Relaxed structures from a DFT study of the aqueous oxidation of the Ge-Ge bond of GeH(GeH3)2-GeH3 (a cluster model of germanium) by H2O2; 3 further explicit waters, one-step oxidation

They can include metastable forms and fragments. Learned potentials proposed many of the starting structures.

The reactants' complex (4 Ge, 18 H and 5 O atoms, singlet), relaxed in B3LYP-D4 in a continuum of water:
27
pbc="F F F"
Ge -1.312 1.9 1.349
Ge 0.292 1.35 -0.404
Ge 0.294 3.115 -2.086
Ge 2.524 1.106 0.541
O 1.196 -3.67 -0.367
O 1.828 -2.43 0.018
O 0.087 -1.688 1.935
O -2.262 -1.662 0.438
O -0.918 -2.723 -1.752
H -2.748 1.521 0.92
H -0.996 1.146 2.659
H -1.285 3.413 1.651
H -0.13 0.025 -1.078
H -1.107 3.299 -2.708
H 0.709 4.457 -1.444
H 1.286 2.805 -3.228
H 3.519 0.553 -0.502
H 2.524 0.159 1.76
H 3.042 2.482 1.011
H 0.436 -3.357 -0.933
H 1.242 -2.114 0.761
H 0.266 -0.779 2.223
H -0.773 -1.634 1.459
H -2.986 -2.21 0.783
H -2.648 -0.778 0.325
H -1.445 -2.311 -1.028
H -0.634 -1.977 -2.303

The products' complex (4 Ge, 18 H and 5 O atoms, singlet), relaxed in B3LYP-D4 in a continuum of water:
27
pbc="F F F"
Ge -0.397 1.911 2.483
Ge 0.409 -0.242 1.646
Ge -1.274 -1.893 1.02
Ge 2.931 0.989 0.019
O 1.267 -2.01 -1.636
O 1.328 0.116 0.082
O -0.779 -1.1 -3.215
O -2.871 1.546 -0.301
O -0.513 1.225 -1.675
H -0.381 2.942 1.339
H 0.511 2.421 3.622
H -1.833 1.778 3.024
H 1.473 -0.851 2.594
H -2.107 -1.395 -0.175
H -2.21 -2.133 2.221
H -0.599 -3.226 0.637
H 3.951 0.122 0.773
H 2.733 2.356 0.693
H 3.238 1.103 -1.48
H 1.015 -2.78 -1.104
H 1.315 -1.263 -0.987
H -1.596 -1.557 -2.965
H -0.072 -1.526 -2.668
H -3.013 0.703 0.154
H -2.015 1.42 -0.781
H -0.67 0.464 -2.279
H 0.161 0.882 -1.042
